Relaxed structures: I-42d SiO2(001) on Ia-3 Sc2O3(100)

4 cells of SiO2(001) on 1 of Sc2O3(100), with [100] along [001]; the film is strained by +0.7% and +0.7% in the plane and −0.5% along its normal. The learned potential PET-MAD placed the film on the substrate, for up to three pairs of terminations. DFT then relaxed up to 6 Å on each side of the interface, with the rest of the substrate held and the rest of the film rigid, and the same atoms of each slab alone.

The interface (176 O, 64 Sc and 40 Si atoms), relaxed in r2SCAN+rVV10:
280
Lattice="9.8413 0 0 0 9.8413 0 0 0 53.76" pbc="T T F"
O 6.272 3.726 7.201
O 8.486 6.121 7.199
Sc 7.379 4.925 8.316
Sc 5.436 2.523 8.359
Sc 9.33 7.316 8.364
Sc 2.461 0.001 8.769
O 3.631 1.706 9.048
O 1.294 8.139 9.046
O 6.395 1.089 9.349
O 8.736 3.509 9.355
O 6.023 6.335 9.354
O 8.369 8.752 9.35
O 1.22 0.989 9.855
O 6.046 3.674 9.872
O 8.712 6.167 9.871
O 3.703 8.853 9.856
Sc 7.507 2.391 10.523
Sc 7.256 7.45 10.523
Sc 5.036 0.363 10.627
Sc 9.727 9.479 10.629
Sc 2.496 2.328 10.721
Sc 9.573 4.614 10.742
Sc 5.191 5.227 10.743
Sc 2.428 7.515 10.723
O 3.816 3.744 11.548
O 1.106 6.099 11.547
O 8.817 1.152 11.606
O 5.946 8.691 11.607
O 3.425 1.072 11.928
O 1.144 3.413 11.857
O 3.778 6.429 11.858
O 1.496 8.77 11.929
O 8.262 3.804 12.009
O 6.502 6.04 12.008
O 6.117 1.499 12.057
O 8.647 8.345 12.056
Sc 2.46 4.919 12.675
Sc 7.38 0 12.76
Sc 9.483 2.446 13.091
Sc 4.604 2.463 13.085
Sc 0.318 7.379 13.085
Sc 5.28 7.397 13.09
Sc 2.46 0 13.46
Sc 7.38 4.921 13.492
O 1.17 1.522 14.15
O 6.091 3.399 14.15
O 8.671 6.442 14.15
O 3.75 8.32 14.15
O 8.32 1.066 14.255
O 3.399 3.855 14.255
O 1.522 5.987 14.255
O 6.442 8.775 14.255
O 3.855 1.17 14.606
O 8.775 3.75 14.606
O 5.987 6.091 14.606
O 1.066 8.671 14.606
Sc 0 0.351 15.545
Sc 2.46 2.46 15.545
Sc 7.381 2.46 15.545
Sc 4.921 4.57 15.545
Sc 0 5.272 15.545
Sc 2.46 7.381 15.545
Sc 7.381 7.381 15.545
Sc 4.921 9.49 15.545
O 5.987 1.17 16.483
O 1.066 3.75 16.483
O 3.855 6.091 16.483
O 8.775 8.671 16.483
O 1.522 1.066 16.835
O 6.442 3.855 16.835
O 8.32 5.987 16.835
O 3.399 8.775 16.835
O 8.671 1.522 16.939
O 3.75 3.399 16.939
O 1.17 6.442 16.939
O 6.091 8.32 16.939
Sc 7.381 0 17.654
Sc 2.46 4.921 17.654
Sc 0.351 2.46 18.005
Sc 5.272 2.46 18.005
Sc 4.57 7.381 18.005
Sc 9.49 7.381 18.005
Sc 2.46 0 18.356
Sc 7.381 4.921 18.356
O 3.75 1.522 19.071
O 8.671 3.399 19.071
O 6.091 6.442 19.071
O 1.17 8.32 19.071
O 6.442 1.066 19.175
O 1.522 3.855 19.175
O 3.399 5.987 19.175
O 8.32 8.775 19.175
O 1.066 1.17 19.526
O 5.987 3.75 19.526
O 8.775 6.091 19.526
O 3.855 8.671 19.526
Sc 4.921 0.351 20.465
Sc 2.46 2.46 20.465
Sc 7.381 2.46 20.465
Sc 0 4.57 20.465
Sc 4.921 5.272 20.465
Sc 2.46 7.381 20.465
Sc 7.381 7.381 20.465
Sc 0 9.49 20.465
O 8.775 1.17 21.404
O 3.855 3.75 21.404
O 1.066 6.091 21.404
O 5.987 8.671 21.404
O 3.399 1.066 21.755
O 8.32 3.855 21.755
O 6.442 5.987 21.755
O 1.522 8.775 21.755
O 6.091 1.522 21.86
O 1.17 3.399 21.86
O 3.75 6.442 21.86
O 8.671 8.32 21.86
Sc 2.459 4.931 22.502
Sc 7.361 9.799 22.581
Sc 4.562 2.449 22.899
Sc 9.518 2.461 22.892
Sc 0.328 7.398 22.93
Sc 5.294 7.388 22.984
Sc 7.395 4.981 23.345
Sc 2.458 9.838 23.258
O 8.34 1.065 24.013
O 1.191 1.515 23.956
O 3.331 3.835 24.012
O 1.552 6.004 24.002
O 3.733 8.319 23.962
O 6.049 3.474 24.07
O 6.442 8.74 24.136
O 8.685 6.468 24.239
O 3.87 1.163 24.392
O 8.765 3.765 24.419
O 1.026 8.672 24.406
O 6.025 6.103 24.534
Sc 7.394 2.34 25.181
Sc 4.708 4.623 25.227
Sc 0.192 5.25 25.271
Sc 0.009 0.343 25.356
Sc 2.558 2.372 25.428
Sc 2.351 7.434 25.405
Sc 4.9 9.501 25.363
Sc 7.403 7.411 25.739
O 6.085 1.149 26.088
O 8.56 8.923 26.226
O 1.117 3.715 26.281
O 3.855 6.148 26.328
O 1.444 1.085 26.629
O 8.653 1.744 26.643
O 3.802 3.523 26.602
O 1.181 6.3 26.601
O 3.347 8.772 26.61
O 5.96 8.398 26.924
Sc 7.287 0.193 27.329
Sc 2.482 4.86 27.417
Sc 0.422 2.375 27.582
Sc 4.292 7.542 27.67
O 7.937 6.597 27.751
O 1.937 3.28 28.841
O 2.852 6.454 28.771
O 7.426 1.126 29.035
Si 8.385 6.746 29.284
O 0.183 6.636 29.506
O 9.824 2.068 29.783
Si 1.744 6.866 29.88
O 7.825 8.139 30.062
Si 8.239 1.726 30.238
Si 1.578 2.45 30.171
O 7.709 5.578 30.217
O 1.965 8.431 30.214
O 2.415 1.094 30.478
O 7.515 3.041 30.807
O 2.21 5.983 31.148
Si 2.299 9.547 31.327
O 8.349 0.608 31.386
Si 7.734 4.515 31.42
O 1.7 3.368 31.462
Si 7.678 8.974 31.468
Si 2.492 4.668 32.009
O 6.161 9.197 32.005
O 4.038 4.216 32.114
O 9.202 4.501 32.094
O 3.63 9.095 32.123
O 1.087 9.708 32.369
O 6.566 4.797 32.516
O 8.601 8.326 32.638
Si 4.937 9.192 33.089
Si 5.19 4.363 33.255
O 1.724 4.973 33.395
Si 9.818 9.125 33.381
Si 0.192 4.439 33.472
O 0.35 2.953 34.047
O 4.644 0.626 34.059
O 5.268 7.954 34.077
O 5.432 3.051 34.158
O 4.557 5.486 34.216
O 0.654 7.937 34.241
O 9.338 0.499 34.324
O 9.232 5.448 34.422
Si 0.027 1.828 35.117
Si 4.947 1.828 35.117
Si 0.027 6.749 35.117
Si 4.947 6.749 35.117
O 1.256 1.309 36.025
O 6.177 1.309 36.025
O 3.716 2.344 36.024
O 8.637 2.344 36.024
O 1.256 6.229 36.025
O 6.177 6.229 36.025
O 3.716 7.264 36.024
O 8.637 7.264 36.024
Si 2.486 1.828 36.932
Si 7.407 1.828 36.932
Si 2.486 6.749 36.932
Si 7.407 6.749 36.932
O 3.004 0.6 37.842
O 7.924 0.6 37.842
O 1.968 3.059 37.839
O 6.889 3.059 37.839
O 3.004 5.521 37.842
O 7.924 5.521 37.842
O 1.968 7.98 37.839
O 6.889 7.98 37.839
Si 2.487 4.288 38.747
Si 7.408 4.288 38.747
Si 2.487 9.209 38.747
Si 7.408 9.209 38.747
O 3.717 3.769 39.654
O 8.637 3.769 39.654
O 1.256 4.804 39.654
O 6.176 4.804 39.654
O 3.717 8.69 39.654
O 8.637 8.69 39.654
O 1.256 9.725 39.654
O 6.176 9.725 39.654
Si 0.026 4.288 40.562
Si 4.947 4.288 40.562
Si 0.026 9.209 40.562
Si 4.947 9.209 40.562
O 4.464 0.621 41.459
O 9.385 0.621 41.459
O 0.498 3.093 41.526
O 5.419 3.093 41.526
O 4.464 5.542 41.459
O 9.385 5.542 41.459
O 0.498 8.014 41.526
O 5.419 8.014 41.526
Si 0.184 1.773 42.388
Si 5.104 1.773 42.388
Si 0.184 6.694 42.388
Si 5.104 6.694 42.388
O 1.582 1.295 43.024
O 6.503 1.295 43.024
O 1.582 6.216 43.024
O 6.503 6.216 43.024
O 4.05 2.077 43.573
O 8.97 2.077 43.573
O 4.05 6.998 43.573
O 8.97 6.998 43.573
Si 2.68 1.503 44.191
Si 7.601 1.503 44.191
Si 2.68 6.424 44.191
Si 7.601 6.424 44.191
O 2.889 0.044 44.866
O 7.81 0.044 44.866
O 2.889 4.965 44.866
O 7.81 4.965 44.866
O 2.142 2.533 45.31
O 7.063 2.533 45.31
O 2.142 7.454 45.31
O 7.063 7.454 45.31
Si 1.864 4.051 45.713
Si 6.785 4.051 45.713
Si 1.864 8.972 45.713
Si 6.785 8.972 45.713
O 0.732 4.544 46.585
O 5.653 4.544 46.585
O 0.732 9.465 46.585
O 5.653 9.465 46.585

The strained slab of I-42d SiO2(001) alone (80 O and 40 Si atoms), relaxed in r2SCAN+rVV10:
120
Lattice="9.8413 0 0 0 9.8413 0 0 0 32" pbc="T T F"
O 7.515 0.956 7.084
O 0.085 6.796 7.693
Si 8.017 1.559 8.383
O 9.739 1.913 8.358
Si 1.247 6.983 8.846
O 1.946 8.43 8.778
Si 1.31 2.109 8.916
O 7.915 5.425 8.906
Si 8.731 6.79 8.862
O 7.314 2.926 8.991
O 1.9 3.545 9.045
O 7.661 7.984 8.975
O 2.484 5.971 9.116
O 2.403 1.046 9.334
O 8.066 0.647 9.764
Si 7.657 4.179 9.895
Si 2.562 4.655 10.048
O 0.091 6.882 10.036
Si 2.176 9.409 10.026
Si 7.407 9.093 10.139
O 4.006 4.158 10.532
O 5.858 9.312 10.549
O 9.044 3.879 10.703
O 0.815 9.641 10.84
O 6.519 4.607 10.977
O 3.361 8.906 10.974
O 1.615 4.828 11.331
O 8.209 8.548 11.451
Si 5.118 4.321 11.723
Si 4.778 9.168 11.735
Si 0.181 4.336 11.888
Si 9.619 9.125 11.966
O 4.5 0.611 12.671
O 0.537 3.02 12.748
O 5.334 3.03 12.667
O 4.559 5.511 12.667
O 5.287 7.978 12.693
O 9.264 0.58 12.839
O 9.337 5.491 12.77
O 0.545 7.994 12.817
Si 0.001 1.818 13.658
Si 4.922 1.818 13.658
Si 0.001 6.739 13.658
Si 4.922 6.739 13.658
O 1.231 1.299 14.566
O 6.152 1.299 14.566
O 3.69 2.333 14.565
O 8.611 2.333 14.565
O 1.231 6.219 14.566
O 6.152 6.219 14.566
O 3.69 7.254 14.565
O 8.611 7.254 14.565
Si 2.461 1.818 15.473
Si 7.381 1.818 15.473
Si 2.461 6.739 15.473
Si 7.381 6.739 15.473
O 2.978 0.59 16.383
O 7.899 0.59 16.383
O 1.943 3.049 16.38
O 6.863 3.049 16.38
O 2.978 5.511 16.383
O 7.899 5.511 16.383
O 1.943 7.97 16.38
O 6.863 7.97 16.38
Si 2.462 4.278 17.288
Si 7.382 4.278 17.288
Si 2.462 9.199 17.288
Si 7.382 9.199 17.288
O 3.691 3.759 18.196
O 8.612 3.759 18.196
O 1.23 4.794 18.195
O 6.151 4.794 18.195
O 3.691 8.68 18.196
O 8.612 8.68 18.196
O 1.23 9.714 18.195
O 6.151 9.714 18.195
Si 0 4.278 19.103
Si 4.921 4.278 19.103
Si 0 9.199 19.103
Si 4.921 9.199 19.103
O 4.439 0.611 20
O 9.359 0.611 20
O 4.439 5.531 20
O 9.359 5.531 20
O 0.472 3.083 20.067
O 5.393 3.083 20.067
O 0.472 8.004 20.067
O 5.393 8.004 20.067
Si 0.158 1.763 20.929
Si 5.079 1.763 20.929
Si 0.158 6.684 20.929
Si 5.079 6.684 20.929
O 1.557 1.285 21.565
O 6.477 1.285 21.565
O 1.557 6.206 21.565
O 6.477 6.206 21.565
O 4.024 2.067 22.114
O 8.945 2.067 22.114
O 4.024 6.988 22.114
O 8.945 6.988 22.114
Si 2.654 1.493 22.732
Si 7.575 1.493 22.732
Si 2.654 6.413 22.732
Si 7.575 6.413 22.732
O 2.864 0.034 23.407
O 7.785 0.034 23.407
O 2.864 4.955 23.407
O 7.785 4.955 23.407
O 2.117 2.523 23.852
O 7.037 2.523 23.852
O 2.117 7.443 23.852
O 7.037 7.443 23.852
Si 1.839 4.041 24.255
Si 6.759 4.041 24.255
Si 1.839 8.962 24.255
Si 6.759 8.962 24.255
O 0.707 4.534 25.126
O 5.627 4.534 25.126
O 0.707 9.455 25.126
O 5.627 9.455 25.126

The interface (176 O, 64 Sc and 40 Si atoms), relaxed in r2SCAN+rVV10:
280
Lattice="9.8413 0 0 0 9.8413 0 0 0 51.84" pbc="T T F"
O 8.388 6.138 6.536
Sc 4.569 7.184 7.727
Sc 9.37 7.322 7.699
Sc 7.641 4.934 7.914
Sc 2.415 0.118 8.055
O 1.343 8.156 8.248
O 3.66 1.528 8.542
O 6.145 6.564 8.519
O 8.879 3.501 8.604
O 3.496 5.941 8.637
O 6.584 0.968 8.734
O 8.446 8.693 8.698
O 3.908 8.7 8.752
O 6.215 3.91 8.996
O 1.175 1.056 9.153
O 8.749 6.106 9.194
Sc 5.095 0.454 9.747
Sc 7.415 2.397 9.708
Sc 5.031 5.153 9.94
Sc 2.434 7.289 9.929
Sc 2.573 2.319 10.037
Sc 7.355 7.495 10.001
Sc 9.763 9.535 9.988
Sc 9.694 4.529 10.098
O 8.801 1.177 10.913
O 3.891 3.724 10.881
O 1.097 6.072 10.851
O 5.934 8.697 10.88
O 3.427 1.044 11.248
O 1.197 3.401 11.209
O 6.449 6.015 11.232
O 1.532 8.728 11.159
O 6.106 1.559 11.309
O 8.313 3.835 11.294
O 3.746 6.428 11.302
O 8.649 8.365 11.393
Sc 7.33 0.061 12.043
Sc 2.495 4.914 12.03
Sc 4.619 2.433 12.394
Sc 9.478 2.442 12.396
Sc 0.35 7.385 12.393
Sc 5.262 7.389 12.375
Sc 2.473 9.826 12.73
Sc 7.369 4.925 12.753
O 1.17 1.522 13.447
O 6.091 3.399 13.447
O 8.671 6.442 13.447
O 3.75 8.32 13.447
O 8.32 1.066 13.551
O 3.399 3.855 13.551
O 1.522 5.987 13.551
O 6.442 8.775 13.551
O 3.855 1.17 13.902
O 8.775 3.75 13.902
O 5.987 6.091 13.902
O 1.066 8.671 13.902
Sc 0 0.351 14.841
Sc 2.46 2.46 14.841
Sc 7.381 2.46 14.841
Sc 4.921 4.57 14.841
Sc 0 5.272 14.841
Sc 2.46 7.381 14.841
Sc 7.381 7.381 14.841
Sc 4.921 9.49 14.841
O 5.987 1.17 15.78
O 1.066 3.75 15.78
O 3.855 6.091 15.78
O 8.775 8.671 15.78
O 1.522 1.066 16.131
O 6.442 3.855 16.131
O 8.32 5.987 16.131
O 3.399 8.775 16.131
O 8.671 1.522 16.235
O 3.75 3.399 16.235
O 1.17 6.442 16.235
O 6.091 8.32 16.235
Sc 7.381 0 16.95
Sc 2.46 4.921 16.95
Sc 0.351 2.46 17.301
Sc 5.272 2.46 17.301
Sc 4.57 7.381 17.301
Sc 9.49 7.381 17.301
Sc 2.46 0 17.652
Sc 7.381 4.921 17.652
O 3.75 1.522 18.367
O 8.671 3.399 18.367
O 6.091 6.442 18.367
O 1.17 8.32 18.367
O 6.442 1.066 18.472
O 1.522 3.855 18.472
O 3.399 5.987 18.472
O 8.32 8.775 18.472
O 1.066 1.17 18.823
O 5.987 3.75 18.823
O 8.775 6.091 18.823
O 3.855 8.671 18.823
Sc 4.921 0.351 19.762
Sc 2.46 2.46 19.762
Sc 7.381 2.46 19.762
Sc 0 4.57 19.762
Sc 4.921 5.272 19.762
Sc 2.46 7.381 19.762
Sc 7.381 7.381 19.762
Sc 0 9.49 19.762
O 8.775 1.17 20.701
O 3.855 3.75 20.701
O 1.066 6.091 20.701
O 5.987 8.671 20.701
O 3.399 1.066 21.052
O 8.32 3.855 21.052
O 6.442 5.987 21.052
O 1.522 8.775 21.052
O 6.091 1.522 21.156
O 1.17 3.399 21.156
O 3.75 6.442 21.156
O 8.671 8.32 21.156
Sc 2.465 4.909 21.848
Sc 7.372 0.031 21.86
Sc 4.577 2.448 22.2
Sc 9.474 2.458 22.205
Sc 0.363 7.382 22.241
Sc 5.229 7.396 22.231
Sc 7.412 4.944 22.576
Sc 2.497 9.781 22.571
O 1.168 1.441 23.134
O 6.129 3.428 23.216
O 3.381 3.808 23.282
O 8.277 1.114 23.351
O 1.542 5.992 23.392
O 6.375 8.834 23.388
O 8.699 6.439 23.465
O 3.75 8.304 23.491
O 3.898 1.12 23.734
O 6.01 6.13 23.683
O 1.088 8.63 23.727
O 8.824 3.773 23.772
Sc 2.441 2.357 24.528
Sc 9.829 0.308 24.576
Sc 4.93 4.589 24.558
Sc 0.171 5.285 24.64
Sc 7.276 7.528 24.601
Sc 7.379 2.552 24.711
Sc 4.887 9.463 24.85
Sc 2.404 7.446 24.921
O 3.734 5.997 25.42
O 8.665 8.721 25.466
O 1.169 3.729 25.626
O 6.045 1.178 25.736
O 1.459 1.05 25.766
O 3.746 3.291 25.754
O 6.318 3.855 25.889
O 8.687 1.483 25.974
O 6.163 8.37 26.04
O 1.166 6.339 26.08
Sc 2.595 4.929 26.538
O 3.428 8.79 26.509
Sc 7.447 9.784 26.564
Sc 0.439 2.331 26.873
Sc 5.088 2.667 26.965
O 8.745 3.645 27.624
O 4.218 1.073 27.971
Si 3.732 9.398 27.972
O 3.642 4.062 28.122
O 1.593 2.164 28.59
O 8.121 1.274 28.691
Si 7.967 2.994 28.799
O 4.949 8.6 28.852
O 9.523 8.828 28.929
O 6.321 3.267 28.976
Si 2.665 3.237 29.102
O 2.394 9.086 29.093
O 1.607 4.428 29.646
Si 8.585 0.094 29.681
Si 1.045 8.824 29.847
O 3.784 2.777 30.235
O 8.781 3.235 30.186
Si 5.287 3.389 30.298
Si 5.671 8.766 30.268
O 7.258 9.286 30.258
Si 0.341 3.992 30.54
O 0.125 0.422 30.729
O 5.182 4.882 30.893
O 5.816 7.372 31.039
O 9.629 5.378 31.14
O 0.981 7.767 31.072
O 4.878 9.838 31.193
O 6.076 2.427 31.346
O 1.022 2.923 31.592
Si 5.426 6.098 31.918
Si 0.523 1.479 32.033
Si 0.442 6.53 32.034
Si 5.393 1.2 32.133
O 8.992 1.675 32.816
O 1.682 0.75 32.88
O 6.667 5.67 32.871
O 1.661 5.87 32.867
O 4.167 6.518 32.855
O 4.157 1.787 32.979
O 9.084 6.92 33.044
O 6.557 0.636 33.088
Si 2.915 1.27 33.834
Si 7.835 1.27 33.834
Si 2.915 6.19 33.834
Si 7.835 6.19 33.834
O 3.434 0.04 34.742
O 8.355 0.04 34.742
O 2.399 2.501 34.741
O 7.32 2.501 34.741
O 3.434 4.961 34.742
O 8.355 4.961 34.742
O 2.399 7.422 34.741
O 7.32 7.422 34.741
Si 2.915 3.731 35.649
Si 7.835 3.731 35.649
Si 2.915 8.652 35.649
Si 7.835 8.652 35.649
O 4.143 3.213 36.559
O 9.063 3.213 36.559
O 1.684 4.249 36.556
O 6.604 4.249 36.556
O 4.143 8.134 36.559
O 9.063 8.134 36.559
O 1.684 9.169 36.556
O 6.604 9.169 36.556
Si 0.454 3.73 37.464
Si 5.375 3.73 37.464
Si 0.454 8.651 37.464
Si 5.375 8.651 37.464
O 4.859 0.041 38.371
O 9.78 0.041 38.371
O 0.974 2.5 38.371
O 5.894 2.5 38.371
O 4.859 4.961 38.371
O 9.78 4.961 38.371
O 0.974 7.421 38.371
O 5.894 7.421 38.371
Si 0.454 1.271 39.279
Si 5.375 1.271 39.279
Si 0.454 6.191 39.279
Si 5.375 6.191 39.279
O 1.649 0.798 40.243
O 6.57 0.798 40.243
O 4.122 1.753 40.176
O 9.043 1.753 40.176
O 1.649 5.719 40.243
O 6.57 5.719 40.243
O 4.122 6.673 40.176
O 9.043 6.673 40.176
Si 2.97 1.113 41.105
Si 7.89 1.113 41.105
Si 2.97 6.033 41.105
Si 7.89 6.033 41.105
O 3.447 4.635 41.741
O 8.368 4.635 41.741
O 3.447 9.556 41.741
O 8.368 9.556 41.741
O 2.665 2.167 42.29
O 7.586 2.167 42.29
O 2.665 7.088 42.29
O 7.586 7.088 42.29
Si 3.24 3.537 42.907
Si 8.16 3.537 42.907
Si 3.24 8.458 42.907
Si 8.16 8.458 42.907
O 4.698 3.328 43.583
O 9.619 3.328 43.583
O 4.698 8.248 43.583
O 9.619 8.248 43.583
O 2.21 4.075 44.028
O 7.13 4.075 44.028
O 2.21 8.996 44.028
O 7.13 8.996 44.028
Si 0.691 4.353 44.43
Si 5.612 4.353 44.43
Si 0.691 9.274 44.43
Si 5.612 9.274 44.43
O 0.199 0.564 45.302
O 5.119 0.564 45.302
O 0.199 5.485 45.302
O 5.119 5.485 45.302
